Relaxed point defects in GeSi (F-43m)

Each is one defect in a periodic cell, named by the atoms that it adds and removes. Nearby atoms may have rearranged, and its site needn't be the most stable one. Unless it was free, the lattice is the bulk crystal's, which may come from another functional.

Ga in place of one Si atom (GaGe64Si63, charge -1), relaxed in r2SCAN:
128
Lattice="-11.0903 0 11.0903 0 11.0903 11.0903 -11.0903 11.0903 0" pbc="T T T"
Ge -0.007 2.774 2.783
Ge -11.091 8.328 2.773
Ge -13.851 11.089 2.774
Ge -8.313 11.083 2.778
Si -4.159 4.161 4.159
Si -6.932 6.936 4.159
Si -9.685 9.705 4.16
Si -12.48 12.497 4.164
Ge -11.091 5.545 5.55
Ge -5.548 5.544 5.543
Ge -13.862 8.316 5.545
Ge -8.323 8.315 5.548
Ge -16.634 11.087 5.548
Ge -11.09 11.089 5.534
Ge -13.868 13.858 5.55
Si -6.932 4.161 6.932
Si -9.698 6.933 6.932
Si -4.16 6.934 6.93
Si -12.473 9.707 6.929
Si -6.932 9.706 6.929
Si -15.25 12.481 6.932
Si -9.705 12.477 6.923
Si -12.478 15.251 6.931
Ge -11.087 2.769 8.333
Ge -13.861 5.541 8.32
Ge -8.323 5.548 8.314
Ge -2.772 5.545 8.318
Ge -16.635 8.316 8.318
Ge -11.091 8.312 8.317
Ge -5.547 8.32 8.319
Ge -19.407 11.089 8.33
Ge -13.865 11.088 8.316
Ge -8.321 11.091 8.316
Ge -16.631 13.858 8.314
Ge -11.089 13.859 8.315
Si -9.681 4.159 9.706
Si -12.471 6.925 9.71
Si -6.931 6.932 9.703
Si -15.252 9.707 9.708
Si -9.704 9.702 9.703
Si -4.157 9.706 9.704
Si -18.018 12.496 9.701
Si -12.479 12.478 9.702
Si -6.93 12.477 9.703
Si -15.25 15.251 9.703
Si -9.706 15.252 9.702
Si -12.477 18.025 9.704
Ge -13.848 2.769 11.094
Ge -16.632 5.545 11.09
Ge -11.088 5.527 11.093
Ge -19.408 8.328 11.091
Ge -13.864 8.312 11.09
Ge -8.32 8.313 11.093
Ge -16.647 11.089 11.091
Ge -11.092 11.088 11.089
Ge -5.543 11.09 11.093
Ge -0.005 11.081 11.087
Ge -19.399 13.864 11.085
Ge -13.866 13.859 11.092
Ge -8.318 13.863 11.09
Ge -16.631 16.639 11.094
Ge -11.088 16.638 11.093
Ge -13.866 19.404 11.096
Si -12.476 4.159 12.5
Si -15.249 6.932 12.483
Si -9.704 6.922 12.477
Si -18.021 9.704 12.496
Si -12.478 9.702 12.477
Si -6.93 9.702 12.477
Ga -20.795 12.48 12.477
Si -15.258 12.477 12.476
Si -9.705 12.477 12.476
Si -4.151 12.476 12.478
Si -18.02 15.251 12.455
Si -12.479 15.252 12.476
Si -6.93 15.251 12.477
Si -15.249 18.023 12.471
Si -9.704 18.032 12.477
Si -12.479 20.794 12.458
Ge -13.867 5.548 13.859
Ge -16.632 8.315 13.858
Ge -11.088 8.313 13.861
Ge -13.864 11.091 13.86
Ge -8.318 11.089 13.864
Ge -16.649 13.86 13.861
Ge -11.091 13.863 13.864
Ge -5.543 13.859 13.862
Ge -19.409 16.618 13.862
Ge -13.866 16.636 13.864
Ge -8.319 16.636 13.861
Ge -16.634 19.403 13.865
Si -12.478 6.932 15.25
Si -15.252 9.707 15.249
Si -18.023 12.458 15.248
Si -15.253 15.244 15.245
Si -18.026 18.016 15.245
Si -12.473 18.024 15.247
Si -15.247 20.797 15.246
Si -9.705 9.702 15.251
Si -12.478 12.476 15.252
Si -6.931 12.477 15.251
Si -20.816 15.25 15.251
Si -9.704 15.252 15.251
Ge -13.862 8.32 16.634
Ge -16.633 11.096 16.638
Ge -11.088 11.09 16.639
Ge -19.41 13.86 16.623
Ge -13.865 13.862 16.639
Ge -8.32 13.86 16.638
Ge -22.176 16.639 16.64
Ge -16.636 16.632 16.635
Ge -19.407 19.403 16.638
Si -12.477 9.706 18.025
Si -15.249 12.47 18.022
Si -9.703 12.477 18.031
Si -18.026 15.244 18.018
Si -12.471 15.243 18.028
Si -20.801 18.023 18.022
Si -15.249 18.019 18.022
Si -18.025 20.797 18.025
Ge -13.865 11.096 19.406
Ge -16.632 13.862 19.406
Ge -19.407 16.636 19.405
Ge -22.175 19.405 19.406
Si -12.475 12.457 20.797
Si -15.244 15.243 20.8
Si -18.025 18.025 20.798
Si -20.813 20.794 20.794
